Relaxed point defects in CuZn2InS4 (I-4)

Each is one defect in a periodic cell, named by the atoms that it adds and removes. Nearby atoms may have rearranged, and its site needn't be the most stable one. Unless it was free, the lattice is the bulk crystal's, which may come from another functional.

One S vacancy (Cu6In6S23Zn12, charge +2), loosely relaxed in r2SCAN:
47
Lattice="2.7326 -8.1977 -5.4537 2.7326 8.1977 -5.4537 8.1977 -2.7326 5.4537" pbc="T T T"
Zn 5.423 -2.77 -8.26
Zn 5.138 3.035 -7.819
In 8.56 -0.445 -7.748
S 4.1 -4.001 -6.753
S 6.66 -1.477 -6.737
S 4.113 1.37 -6.73
Zn 5.789 -5.128 -5.788
Cu 8.198 -2.698 -5.509
Cu 2.733 -2.676 -5.444
Zn 5.443 0.008 -5.388
Zn 10.975 0.02 -5.367
Cu 8.212 2.714 -5.437
Zn 5.457 5.473 -5.398
S 12.351 -4.155 -4.184
S 9.481 -1.308 -4.181
S 6.932 1.299 -4.194
S 4.022 4.125 -4.174
S 6.933 -4.123 -4.127
S 3.999 -1.305 -4.138
In 10.885 -2.763 -2.757
In 5.509 2.713 -2.778
Zn 8.228 -5.504 -2.746
In 5.452 -2.694 -2.727
Zn 2.707 0.035 -2.741
Zn 8.198 -0.001 -2.726
S 9.49 -9.59 -1.314
S 6.898 -6.756 -1.256
S 9.5 -4.189 -1.299
S 1.454 -1.295 -1.283
S 6.882 -1.288 -1.294
S 4.067 1.299 -1.297
S 9.527 1.298 -1.317
S 6.874 4.175 -1.319
S 4.082 -4.156 -1.25
Cu 10.613 5.141 -0.38
Zn 8.206 -2.724 -0.021
Cu 5.503 0.018 -0.014
Cu 10.93 0.004 -0.031
Zn 8.191 2.718 -0.035
S 9.697 -6.855 1.307
S 6.772 -4.057 1.255
S 4.224 -1.404 1.263
S 9.648 -1.41 1.26
S 6.766 1.418 1.271
In 8.184 -5.43 2.718
Zn 5.512 -2.786 2.694
In 8.213 -0.013 2.678

One S vacancy (Cu6In6S23Zn12, charge -2), loosely relaxed in r2SCAN:
47
Lattice="2.7326 -8.1977 -5.4537 2.7326 8.1977 -5.4537 8.1977 -2.7326 5.4537" pbc="T T T"
Zn 5.506 2.332 -8.107
Zn 5.552 -2.762 -8.034
S 6.865 -1.283 -6.913
S 4.283 -4.164 -6.614
S 3.985 1.394 -6.551
Cu 8.17 -2.601 -5.581
Zn 5.51 -0.086 -5.518
Cu 2.777 -2.849 -5.415
Zn 5.701 -5.78 -5.284
S 7.018 -4.055 -4.196
S 9.506 -1.324 -4.156
S 6.975 1.292 -4.238
S 4.037 4.181 -4.162
S 12.353 -4.21 -4.09
S 4.055 -1.365 -4.148
In 4.889 -7.286 -3.331
In 5.556 2.744 -2.836
Zn 8.154 -5.467 -2.702
In 5.49 -2.795 -2.707
In 10.926 -2.731 -2.683
Zn 2.803 0.013 -2.736
Zn 8.194 -0.009 -2.74
S 6.781 -6.764 -1.41
S 4.248 1.25 -1.418
S 9.494 -9.596 -1.261
S 4.014 -4.151 -1.28
S 1.444 -1.281 -1.292
S 6.928 -1.336 -1.279
S 9.504 1.32 -1.3
S 6.891 4.186 -1.31
S 9.557 -4.239 -1.245
Cu 10.651 5.172 -0.235
Zn 8.097 -8.105 -0.043
Cu 5.513 -5.42 -0.049
Zn 8.229 -2.776 0.025
Zn 8.161 2.734 0.004
Zn 2.839 -2.663 0.071
Cu 5.482 -0.08 0.053
Cu 10.848 0.07 0.098
S 9.677 -7.006 1.338
S 6.762 -4.042 1.332
S 6.78 1.396 1.329
S 9.612 -1.422 1.352
S 4.079 -1.284 1.376
In 8.259 -5.499 2.696
Zn 5.394 -2.623 2.68
In 8.246 0.04 2.812

One S vacancy (Cu6In6S23Zn12, charge +1, atomic moments summing to 0.6 μB), relaxed in r2SCAN:
47
Lattice="2.7326 -8.1977 -5.4537 2.7326 8.1977 -5.4537 8.1977 -2.7326 5.4537" pbc="T T T"
Zn 5.507 -2.742 -8.162
Zn 5.18 2.977 -7.887
S 6.826 -1.439 -6.777
S 4.131 -4.026 -6.725
S 4.143 1.361 -6.705
Zn 5.765 -5.216 -5.723
Cu 8.199 -2.735 -5.476
Zn 10.876 -0.025 -5.464
Cu 2.746 2.722 -5.463
Cu 2.738 -2.715 -5.416
Zn 5.536 -0.067 -5.444
Zn 5.506 5.486 -5.382
S 4.039 -1.319 -4.152
S 9.478 -1.339 -4.155
S 6.945 1.295 -4.181
S 4.035 4.128 -4.165
S 12.375 -4.184 -4.135
S 6.94 -4.138 -4.123
In 5.276 -8.01 -2.899
In 5.522 2.716 -2.772
Zn 8.213 -5.521 -2.686
In 10.908 -2.758 -2.736
In 5.461 -2.717 -2.711
Zn 2.738 0.007 -2.741
Zn 8.206 -0.007 -2.719
S 9.532 -9.614 -1.279
S 6.862 -6.785 -1.309
S 9.522 -4.191 -1.276
S 1.458 -1.323 -1.302
S 6.894 -1.302 -1.286
S 4.094 1.273 -1.296
S 9.541 1.289 -1.302
S 6.89 4.156 -1.293
S 4.078 -4.178 -1.25
Cu 10.676 5.137 -0.295
Cu 5.531 -5.494 0.013
Zn 8.202 -2.743 -0.002
Cu 5.496 -0.038 0.028
Zn 8.205 2.71 -0.01
S 9.645 -6.904 1.277
S 6.735 -4.017 1.3
S 4.159 -1.357 1.315
S 9.658 -1.425 1.278
S 6.769 1.411 1.294
In 8.175 -5.441 2.696
Zn 5.432 -2.684 2.736
In 8.22 -0.013 2.7

One S vacancy (Cu6In6S23Zn12, charge -1, atomic moments summing to 0.6 μB), loosely relaxed in r2SCAN:
47
Lattice="2.7326 -8.1977 -5.4537 2.7326 8.1977 -5.4537 8.1977 -2.7326 5.4537" pbc="T T T"
Zn 5.547 -2.748 -8.052
Zn 5.558 2.507 -8.108
S 6.862 -1.272 -6.899
S 4.252 -4.145 -6.626
S 4.08 1.409 -6.647
Cu 8.171 -2.617 -5.571
Zn 5.514 -0.064 -5.489
Cu 2.773 -2.817 -5.422
Zn 5.59 -5.674 -5.293
S 6.977 -4.088 -4.195
S 4.055 -1.347 -4.152
S 9.493 -1.326 -4.158
S 6.948 1.309 -4.2
S 12.366 -4.205 -4.098
S 4.025 4.156 -4.146
In 4.989 -7.456 -3.202
In 5.508 2.723 -2.776
Zn 8.19 -5.467 -2.709
In 5.496 -2.762 -2.711
In 10.929 -2.724 -2.702
Zn 2.781 0 -2.728
Zn 8.194 -0.004 -2.733
S 6.83 -6.763 -1.379
S 9.505 -9.61 -1.291
S 9.557 -4.212 -1.255
S 4.038 -4.147 -1.274
S 1.437 -1.313 -1.305
S 6.915 -1.319 -1.27
S 4.155 1.26 -1.337
S 9.522 1.303 -1.304
S 6.878 4.174 -1.301
Cu 10.642 5.143 -0.273
Zn 8.128 -8.153 -0.04
Cu 5.508 -5.447 -0.036
Zn 8.218 -2.769 0.025
Cu 10.9 0.033 0.045
Zn 8.186 2.73 -0.009
Zn 2.788 -2.685 0.081
Cu 5.474 -0.067 0.056
S 9.708 -7.004 1.319
S 6.749 -4.038 1.328
S 9.647 -1.425 1.317
S 6.79 1.398 1.314
S 4.051 -1.277 1.366
In 8.245 -5.511 2.679
Zn 5.371 -2.637 2.689
In 8.256 0.021 2.77

One Cu vacancy (Cu5In6S24Zn12, charge -1), relaxed in r2SCAN:
47
Lattice="2.7326 -8.1977 -5.4537 2.7326 8.1977 -5.4537 8.1977 -2.7326 5.4537" pbc="T T T"
Zn 5.426 -2.714 -8.207
S 6.789 -1.433 -6.762
S 4.161 -4.042 -6.743
S 4.146 1.431 -6.744
Cu 2.736 -2.745 -5.457
Cu 8.208 -2.725 -5.465
Zn 5.468 -0.007 -5.461
Zn 5.446 -5.499 -5.416
S 4.002 -6.797 -4.179
S 6.917 -4.144 -4.177
S 12.397 -4.134 -4.192
S 4.027 -1.32 -4.161
S 9.486 -1.317 -4.151
S 6.907 1.318 -4.17
S 4.023 4.147 -4.163
In 5.449 -8.17 -2.768
Zn 2.756 -5.49 -2.753
In 10.971 -2.762 -2.765
Zn 8.201 -5.467 -2.729
In 5.472 -2.74 -2.731
Zn 2.71 -0.041 -2.698
Zn 8.204 0.009 -2.726
In 5.466 2.739 -2.728
S 9.522 -9.642 -1.273
S 6.876 -6.758 -1.29
S 4.053 -4.173 -1.296
S 9.522 -4.163 -1.297
S 1.405 -1.29 -1.273
S 6.882 -1.298 -1.291
S 4.056 1.296 -1.298
S 9.517 1.305 -1.295
S 6.885 4.155 -1.286
Zn 8.208 -8.22 -0.027
Cu 5.471 -5.457 0.004
Zn 2.713 -2.717 -0.033
Zn 8.204 -2.734 0.008
Cu 5.46 -0.006 0.007
Cu 10.929 -0.001 -0.001
Zn 8.223 2.745 0.046
S 9.631 -6.882 1.287
S 6.757 -4.044 1.305
S 4.169 -1.427 1.286
S 9.645 -1.417 1.296
S 6.761 1.402 1.3
In 8.233 -5.439 2.753
Zn 5.477 -2.696 2.757
In 8.177 -0.033 2.763

One Zn vacancy (Cu6In6S24Zn11, charge -2), loosely relaxed in r2SCAN:
47
Lattice="2.7326 -8.1977 -5.4537 2.7326 8.1977 -5.4537 8.1977 -2.7326 5.4537" pbc="T T T"
Zn 5.466 -2.721 -8.179
S 6.793 -1.423 -6.758
S 4.152 -4.022 -6.743
S 4.189 1.468 -6.748
Cu 8.194 -2.723 -5.451
Zn 5.414 0.023 -5.486
Cu 2.759 2.69 -5.47
Cu 2.774 -8.168 -5.441
Zn 5.437 -5.52 -5.418
S 3.987 -6.735 -4.162
S 6.898 -4.139 -4.173
S 12.369 -4.133 -4.166
S 4.029 -1.332 -4.151
S 9.493 -1.323 -4.155
S 6.919 1.312 -4.17
S 4.021 4.161 -4.163
In 5.393 -8.12 -2.793
In 5.473 2.732 -2.759
Zn 8.187 -5.448 -2.73
In 5.397 -2.809 -2.669
In 10.997 -2.657 -2.672
Zn 2.727 -0.029 -2.718
Zn 8.205 0.001 -2.727
S 9.493 -9.632 -1.288
S 6.863 -6.753 -1.313
S 4.002 -4.217 -1.306
S 9.521 -4.153 -1.31
S 1.403 -1.316 -1.29
S 6.883 -1.307 -1.301
S 4.068 1.297 -1.312
S 9.523 1.306 -1.292
S 6.873 4.161 -1.291
Zn 8.201 -8.13 0.032
Cu 10.878 -5.484 0.031
Cu 5.451 -5.414 -0.019
Zn 2.797 -2.764 -0.043
Zn 8.195 -2.744 0.002
Cu 5.463 -0.016 0
Zn 8.212 2.735 0.004
S 9.664 -6.932 1.294
S 6.771 -4.057 1.319
S 4.162 -1.403 1.311
S 9.63 -1.416 1.304
S 6.76 1.41 1.295
In 8.281 -5.536 2.666
Zn 5.464 -2.727 2.722
In 8.196 -0.004 2.755

One Zn vacancy (Cu6In6S24Zn11, charge -1, atomic moments summing to 0.9 μB), relaxed in r2SCAN:
47
Lattice="2.7326 -8.1977 -5.4537 2.7326 8.1977 -5.4537 8.1977 -2.7326 5.4537" pbc="T T T"
Zn 5.468 -2.719 -8.182
S 6.785 -1.419 -6.751
S 4.201 1.483 -6.762
S 4.155 -4.018 -6.745
Cu 8.187 -2.722 -5.46
Zn 5.405 0.03 -5.478
Cu 2.761 2.677 -5.478
Zn 5.437 -5.512 -5.414
S 3.983 -6.75 -4.173
S 6.902 -4.138 -4.17
S 12.371 -4.131 -4.169
S 9.488 -1.325 -4.155
S 6.917 1.313 -4.168
S 4.019 4.152 -4.159
S 4.025 -1.334 -4.148
In 5.393 -8.129 -2.785
Zn 8.186 -5.454 -2.732
In 5.409 -2.8 -2.674
In 11.001 -2.654 -2.67
Zn 2.732 -0.021 -2.719
Zn 8.2 -0.006 -2.724
In 5.468 2.73 -2.747
S 9.494 -9.629 -1.293
S 6.857 -6.752 -1.306
S 4.004 -4.214 -1.316
S 9.521 -4.155 -1.314
S 1.423 -1.319 -1.28
S 6.883 -1.312 -1.295
S 4.062 1.297 -1.302
S 9.526 1.295 -1.291
S 6.873 4.165 -1.289
Zn 8.201 -8.141 0.043
Cu 10.87 -5.485 0.014
Cu 5.441 -5.412 -0.031
Zn 2.807 -2.775 -0.014
Zn 8.196 -2.747 0.009
Cu 0.052 0.025 -0.007
Cu 5.465 -0.019 -0.011
Zn 8.21 2.736 0.006
S 9.668 -6.913 1.285
S 6.762 -4.058 1.317
S 4.17 -1.398 1.31
S 9.631 -1.415 1.305
S 6.756 1.413 1.292
In 8.272 -5.531 2.684
Zn 5.457 -2.727 2.725
In 8.197 0.005 2.747

One In vacancy (Cu6In5S24Zn12, charge -3), loosely relaxed in r2SCAN:
47
Lattice="2.7326 -8.1977 -5.4537 2.7326 8.1977 -5.4537 8.1977 -2.7326 5.4537" pbc="T T T"
Zn 5.551 -2.82 -8.258
In 8.193 -0.04 -8.187
Zn 5.46 2.727 -8.156
S 4.148 -4.026 -6.733
S 6.763 -1.436 -6.75
S 4.133 1.433 -6.733
Zn 5.546 -5.552 -5.546
Cu 8.251 -2.764 -5.517
Zn 10.925 -0.022 -5.458
Cu 2.731 -2.729 -5.45
Zn 5.569 0.071 -5.375
Cu 8.162 2.68 -5.403
Cu 2.765 2.802 -5.404
Zn 5.364 5.397 -5.35
Cu 2.731 8.187 -5.45
S 12.368 -4.172 -4.165
S 6.896 -4.136 -4.172
S 4.016 -1.302 -4.169
S 9.48 -1.313 -4.154
S 4.024 -6.774 -4.149
S 6.832 1.407 -4.101
S 4.091 4.064 -4.083
Zn 8.185 -5.472 -2.753
In 10.958 -2.723 -2.754
Zn 8.106 0.103 -2.811
In 5.451 -2.721 -2.731
In 10.9 2.743 -2.691
Zn 8.084 5.381 -2.657
Zn 2.825 0.083 -2.644
S 4.134 1.371 -1.365
S 6.789 4.093 -1.369
S 9.52 -9.632 -1.313
S 6.878 -6.77 -1.299
S 4.044 -4.157 -1.288
S 9.512 -4.16 -1.31
S 1.425 -1.296 -1.3
S 6.88 -1.296 -1.294
S 9.496 1.283 -1.294
Zn 8.122 2.821 -0.103
Zn 8.193 -2.715 0.009
Cu 5.398 0.04 -0.041
S 9.62 -6.875 1.3
S 6.756 -4.043 1.29
S 4.18 -1.422 1.283
S 9.647 -1.416 1.289
S 6.761 1.414 1.287
In 8.217 0.017 2.717

One In vacancy (Cu6In5S24Zn12, charge -2, atomic moments summing to 0.8 μB), relaxed in r2SCAN:
47
Lattice="2.7326 -8.1977 -5.4537 2.7326 8.1977 -5.4537 8.1977 -2.7326 5.4537" pbc="T T T"
Zn 5.527 -2.827 -8.224
In 8.191 -0.026 -8.189
Zn 5.467 2.733 -8.169
S 4.145 -4.039 -6.722
S 6.767 -1.441 -6.746
S 4.138 1.431 -6.745
Zn 5.548 -5.563 -5.539
Cu 8.262 -2.769 -5.531
Zn 10.925 -0.021 -5.45
Zn 5.549 0.066 -5.368
Cu 8.155 2.665 -5.415
Cu 2.76 2.812 -5.418
Zn 5.392 5.403 -5.359
S 4.023 -6.777 -4.156
S 12.38 -4.169 -4.156
S 6.9 -4.14 -4.178
S 4.015 -1.309 -4.172
S 9.473 -1.322 -4.151
S 6.855 1.395 -4.105
S 4.062 4.079 -4.11
Zn 8.113 0.086 -2.776
Zn 8.184 -5.465 -2.748
In 5.454 -2.722 -2.744
In 10.951 -2.737 -2.747
In 10.916 2.753 -2.698
Zn 8.099 5.393 -2.657
Zn 2.83 0.075 -2.648
S 4.145 1.385 -1.391
S 6.793 4.089 -1.383
S 9.519 -9.631 -1.306
S 6.879 -6.767 -1.293
S 4.054 -4.157 -1.293
S 9.506 -4.16 -1.303
S 1.434 -1.295 -1.291
S 6.868 -1.294 -1.291
S 9.497 1.299 -1.279
Cu 5.383 0.049 -0.055
Zn 8.119 2.833 -0.074
Cu 10.926 -5.465 -0.002
Zn 8.188 -2.719 0.015
Cu 10.925 5.451 -0.005
S 9.62 -6.874 1.299
S 6.751 -4.045 1.296
S 4.181 -1.413 1.283
S 9.646 -1.416 1.29
S 6.753 1.418 1.287
In 8.211 0.017 2.72

One interstitial S atom (Cu6In6S25Zn12, charge -2), loosely relaxed in r2SCAN:
49
Lattice="2.7326 -8.1977 -5.4537 2.7326 8.1977 -5.4537 8.1977 -2.7326 5.4537" pbc="T T T"
Zn 5.558 -2.794 -8.181
Zn 5.409 2.537 -8.218
S 6.877 -1.455 -6.758
S 4.068 1.227 -6.846
S 4.214 -3.973 -6.649
Zn 5.077 5.172 -5.687
Zn 5.485 -0.053 -5.518
Zn 5.55 -5.425 -5.443
Cu 8.249 -2.772 -5.435
Cu 2.724 -2.712 -5.391
Zn 10.99 -0.125 -5.381
Cu 8.115 2.721 -5.425
S 12.806 -4.097 -4.256
S 6.895 1.249 -4.155
S 3.899 3.886 -4.175
S 4.239 -6.76 -4.094
S 6.936 -4.138 -4.094
S 9.549 -1.443 -4.073
S 4.028 -1.282 -4.146
S 10.07 -5.607 -3.672
In 5.712 -8.289 -2.786
In 10.888 -3.218 -2.829
Zn 2.706 0.093 -2.802
In 5.369 -2.794 -2.729
Zn 8.19 -0.109 -2.747
In 5.567 2.769 -2.718
Zn 8.111 -5.406 -2.482
S 1.385 -1.356 -1.517
S 3.957 -4.306 -1.357
S 9.505 1.272 -1.359
S 6.977 4.307 -1.393
S 6.79 -1.331 -1.347
S 4.062 1.325 -1.335
S 6.851 -6.802 -1.104
S 9.746 -9.7 -0.998
S 9.388 -4.06 -0.971
Cu 5.037 -0.363 -0.205
Zn 8.458 2.975 -0.164
Cu 10.871 -0.186 -0.134
Cu 0.413 0.02 0.014
Zn 8.059 -2.585 0.153
S 3.68 -1.788 1.039
S 9.659 -6.924 1.317
S 6.597 -3.987 1.302
S 9.516 -1.283 1.372
S 5.879 -0.109 1.846
In 8.097 -5.466 2.559
Zn 5.593 -2.323 2.654
In 8.067 0.211 2.827

One interstitial S atom (Cu6In6S25Zn12, charge -1, atomic moments summing to 0.7 μB), loosely relaxed in r2SCAN:
49
Lattice="2.7326 -8.1977 -5.4537 2.7326 8.1977 -5.4537 8.1977 -2.7326 5.4537" pbc="T T T"
Zn 5.497 -2.766 -8.208
Zn 5.415 2.577 -8.173
S 4.084 1.262 -6.791
S 4.193 -4.032 -6.698
S 6.828 -1.496 -6.739
Zn 5.465 -0.078 -5.489
Zn 5.298 5.276 -5.54
Zn 5.521 -5.442 -5.443
Cu 8.213 -2.774 -5.413
Zn 10.913 -0.12 -5.391
Cu 8.094 2.705 -5.354
S 12.798 -3.99 -4.276
S 4.01 -1.344 -4.165
S 3.955 3.982 -4.173
S 4.154 -6.764 -4.124
S 6.939 -4.182 -4.109
S 9.524 -1.456 -4.075
S 6.87 1.216 -4.127
S 10.317 -5.55 -3.639
In 10.915 -3.109 -2.767
Zn 2.68 0.036 -2.84
In 5.558 -8.24 -2.703
In 5.399 -2.819 -2.747
Zn 8.194 -0.111 -2.729
In 5.491 2.687 -2.719
Zn 8.126 -5.521 -2.573
S 1.452 -1.364 -1.425
S 9.541 1.246 -1.355
S 3.975 1.279 -1.364
S 3.998 -4.281 -1.312
S 6.809 -1.37 -1.328
S 6.881 4.169 -1.318
S 9.56 -9.679 -1.229
S 6.782 -6.815 -1.08
S 9.374 -4.141 -1.025
Cu 5.152 -0.304 -0.235
Zn 8.535 2.952 -0.191
Cu 10.906 -0.133 -0.072
Cu 0.294 0.129 -0.144
Cu 10.921 -5.498 0.015
Zn 8.072 -2.684 0.123
S 3.956 -1.662 1.235
S 9.667 -6.979 1.285
S 6.655 -4.069 1.349
S 9.51 -1.326 1.316
S 5.87 0.624 1.62
In 8.201 -5.519 2.619
In 8.065 0.158 2.723
Zn 5.444 -2.672 2.757

One interstitial Cu atom (Cu7In6S24Zn12, charge +1), relaxed in r2SCAN:
49
Lattice="2.7326 -8.1977 -5.4537 2.7326 8.1977 -5.4537 8.1977 -2.7326 5.4537" pbc="T T T"
Zn 5.467 -2.733 -8.198
In 8.062 -0.011 -8.211
S 4.168 1.432 -6.759
S 4.189 -4.007 -6.716
S 6.773 -1.463 -6.738
Zn 5.505 -5.469 -5.453
Cu 2.75 -2.727 -5.453
Cu 8.207 -2.734 -5.463
Zn 5.469 -0.002 -5.459
Cu 2.758 2.727 -5.474
Cu 8.186 2.725 -5.461
Zn 5.415 5.388 -5.537
Zn 10.93 -0.03 -5.399
Cu 2.8 8.124 -5.416
S 4 -6.759 -4.208
S 12.375 -4.15 -4.184
S 6.927 -4.14 -4.177
S 4.04 -1.324 -4.17
S 9.478 -1.333 -4.161
S 6.927 1.303 -4.188
S 4.023 4.135 -4.165
Cu 8.248 -8.289 -2.826
In 5.483 2.711 -2.753
Zn 8.185 5.37 -2.763
Zn 2.724 -5.462 -2.744
Zn 8.224 -5.396 -2.74
In 5.491 -2.723 -2.735
In 10.945 -2.73 -2.733
Zn 2.773 -0.018 -2.724
Zn 8.194 -0.002 -2.73
S 9.531 -9.632 -1.344
S 6.893 -6.806 -1.35
S 4.073 -4.188 -1.325
S 9.54 -4.167 -1.288
S 1.418 -1.308 -1.322
S 6.89 -1.294 -1.277
S 4.078 1.288 -1.287
S 9.542 1.28 -1.314
S 6.872 4.157 -1.296
Zn 8.259 2.755 -0.079
Zn 8.21 -2.736 -0.008
Cu 5.489 0.005 0.02
S 9.65 -6.883 1.258
S 6.764 -4.073 1.252
S 4.116 -1.445 1.272
S 9.697 -1.448 1.257
S 6.823 1.43 1.305
In 8.207 -5.478 2.693
In 8.371 -0.001 2.716

One interstitial Zn atom (Cu6In6S24Zn13, charge +2), relaxed in r2SCAN:
49
Lattice="2.7326 -8.1977 -5.4537 2.7326 8.1977 -5.4537 8.1977 -2.7326 5.4537" pbc="T T T"
Zn 5.471 -2.737 -8.207
In 7.922 -0.006 -8.227
S 4.184 1.435 -6.763
S 4.207 -3.991 -6.702
S 6.753 -1.482 -6.719
Zn 5.383 5.351 -5.574
Zn 5.541 -5.451 -5.463
Cu 8.212 -2.732 -5.467
Cu 2.776 2.724 -5.476
Cu 2.765 -2.729 -5.444
Zn 5.452 -0.01 -5.447
Cu 8.133 2.744 -5.427
Cu 2.792 8.13 -5.423
Zn 10.922 -0.022 -5.329
S 3.974 -6.716 -4.258
S 6.939 -4.127 -4.171
S 12.377 -4.143 -4.185
S 4.044 -1.337 -4.157
S 9.476 -1.348 -4.155
S 6.93 1.28 -4.187
S 4.029 4.129 -4.159
Zn 8.193 -8.214 -2.834
Zn 2.708 -5.449 -2.753
In 5.482 2.688 -2.762
Zn 8.17 5.275 -2.782
Zn 8.259 -5.304 -2.732
In 5.495 -2.717 -2.728
In 10.957 -2.724 -2.721
Zn 2.786 -0.038 -2.718
Zn 8.195 -0.014 -2.72
S 9.498 -9.59 -1.419
S 6.89 -6.836 -1.407
S 4.074 -4.193 -1.337
S 9.563 -4.156 -1.262
S 1.411 -1.305 -1.317
S 6.893 -1.299 -1.261
S 4.08 1.279 -1.283
S 9.543 1.267 -1.306
S 6.86 4.139 -1.289
Zn 8.296 2.779 -0.108
Zn 8.216 -2.731 -0.001
Cu 5.484 -0.004 0.034
S 6.774 -4.097 1.233
S 9.733 -1.467 1.246
S 9.648 -6.865 1.253
S 4.09 -1.438 1.301
S 6.858 1.414 1.341
In 8.204 -5.486 2.702
In 8.492 -0.009 2.715

One interstitial Zn atom (Cu6In6S24Zn13, charge +1, atomic moments summing to 0.7 μB), loosely relaxed in r2SCAN:
49
Lattice="2.7326 -8.1977 -5.4537 2.7326 8.1977 -5.4537 8.1977 -2.7326 5.4537" pbc="T T T"
In 7.824 0.007 -8.311
Zn 5.485 -2.715 -8.207
S 4.197 -3.975 -6.744
S 4.201 1.437 -6.741
S 6.713 -1.546 -6.646
Zn 5.406 5.36 -5.568
Zn 5.511 -5.432 -5.468
Cu 8.232 -2.751 -5.451
Cu 2.776 2.717 -5.46
Cu 8.16 2.713 -5.452
Cu 2.79 -2.717 -5.445
Zn 5.459 -0.039 -5.432
Zn 10.955 0.029 -5.307
S 3.817 -6.594 -4.407
S 6.952 -4.156 -4.153
S 12.374 -4.147 -4.2
S 9.508 -1.342 -4.162
S 6.931 1.286 -4.181
S 4.037 4.129 -4.158
S 4.038 -1.331 -4.117
Zn 8.01 -8.218 -2.845
In 5.479 2.689 -2.756
Zn 8.18 5.238 -2.825
Zn 2.722 -5.449 -2.748
Zn 8.267 -5.312 -2.668
In 5.512 -2.731 -2.728
In 10.995 -2.704 -2.735
Zn 2.78 -0.023 -2.694
Zn 8.222 -0.012 -2.737
S 9.428 -9.582 -1.444
S 6.999 -6.772 -1.311
S 4.087 -4.206 -1.338
S 9.613 -4.119 -1.264
S 1.406 -1.298 -1.3
S 6.933 -1.301 -1.286
S 4.089 1.286 -1.263
S 9.546 1.263 -1.294
S 6.876 4.122 -1.291
Zn 8.265 2.739 -0.072
Zn 8.235 -2.73 0.001
Cu 5.51 -0.027 0.027
Cu 10.919 5.426 -0.025
S 6.809 -4.127 1.217
S 4.222 -1.57 1.198
S 9.68 -6.829 1.289
S 9.717 -1.453 1.277
S 6.831 1.405 1.359
In 8.213 -5.485 2.716
In 8.424 -0.017 2.751

One interstitial In atom (Cu6In7S24Zn12, charge +3), loosely relaxed in r2SCAN:
49
Lattice="2.7326 -8.1977 -5.4537 2.7326 8.1977 -5.4537 8.1977 -2.7326 5.4537" pbc="T T T"
Zn 5.795 -2.476 -8.065
S 4.142 -4.086 -6.853
S 4.18 1.448 -6.779
S 6.916 -1.267 -6.626
Zn 5.502 -5.513 -5.47
Cu 2.786 -2.766 -5.535
Cu 2.783 2.67 -5.538
Zn 5.456 0.067 -5.401
Zn 10.849 0.05 -5.374
Cu 8.167 -2.7 -5.349
S 4.012 -6.771 -4.186
S 6.921 -4.194 -4.192
S 12.391 -4.174 -4.168
S 4.047 -1.344 -4.218
S 6.944 1.371 -4.187
S 4.069 4.241 -4.191
S 9.469 -1.31 -4.108
In 5.535 -8.095 -2.756
Zn 2.763 -5.415 -2.76
In 5.492 -2.755 -2.767
Zn 8.108 -0.035 -2.754
In 5.435 2.664 -2.766
Zn 8.239 -5.443 -2.732
In 10.899 -2.71 -2.692
Zn 2.818 -0.052 -2.747
S 9.493 1.373 -1.381
S 6.682 4.29 -1.393
S 6.936 -6.715 -1.294
S 4.072 -4.161 -1.313
S 9.542 -4.175 -1.288
S 1.424 -1.256 -1.322
S 6.869 -1.304 -1.301
S 4.081 1.26 -1.298
S 9.283 -9.847 -1.092
Zn 8.048 2.93 -0.337
Zn 8.165 -2.754 -0.063
Zn 2.833 -2.639 -0.119
Cu 5.496 -5.437 -0.037
Cu 0.049 -0.03 0.013
Cu 5.548 0.028 0.009
S 9.682 -6.878 1.23
S 6.758 -4.033 1.275
S 9.595 -1.413 1.334
S 4.193 -1.35 1.252
S 6.903 1.339 1.332
In 9.555 1.419 1.377
In 8.295 -5.401 2.621
Zn 5.391 -2.76 2.626
In 7.988 -0.367 3.031

One interstitial In atom (Cu6In7S24Zn12, charge +1), loosely relaxed in r2SCAN:
49
Lattice="2.7326 -8.1977 -5.4537 2.7326 8.1977 -5.4537 8.1977 -2.7326 5.4537" pbc="T T T"
Zn 5.427 -2.606 -8.065
S 4.104 -3.916 -6.696
S 6.768 -1.31 -6.706
S 4.014 1.464 -6.698
Cu 8.07 2.667 -5.506
Zn 5.388 -5.34 -5.407
Cu 8.169 -2.607 -5.428
Zn 5.46 0.054 -5.412
S 6.931 -4.08 -4.183
S 12.402 -4.079 -4.174
S 9.498 -1.179 -4.22
S 3.946 -6.657 -4.105
S 4.061 -1.299 -4.067
S 6.821 1.372 -4.133
S 4.172 4.336 -3.974
In 10.869 -2.688 -2.878
Zn 8.165 -5.496 -2.801
Zn 2.682 -5.237 -2.781
Zn 8.226 0.112 -2.781
In 5.427 -8.1 -2.735
In 5.538 -2.746 -2.683
In 5.533 2.796 -2.596
Zn 2.896 -0.146 -2.381
S 9.491 1.622 -1.525
S 9.466 -4.118 -1.38
S 9.598 -9.483 -1.342
S 6.855 -6.686 -1.308
S 4.024 -4.124 -1.288
S 6.884 -1.167 -1.32
S 4.035 1.422 -1.205
S 6.876 4.34 -1.244
S 1.458 -1.32 -1.006
Zn 7.905 -2.843 -0.156
Zn 8.246 -8.085 -0.075
Cu 10.91 -10.807 0.008
Cu 10.905 -5.286 0.006
Cu 5.5 0.107 0.014
Zn 8.17 2.871 -0.028
Zn 2.889 -2.685 0.116
Cu 10.814 -2.361 0.162
In 10.397 0.326 0.462
S 6.466 -4.047 1.21
S 6.785 1.509 1.249
S 9.583 -6.707 1.274
S 4.228 -1.26 1.332
S 9.233 -2.347 1.716
In 8.392 0.056 2.547
In 8.315 -5.004 2.578
Zn 5.488 -2.591 2.763
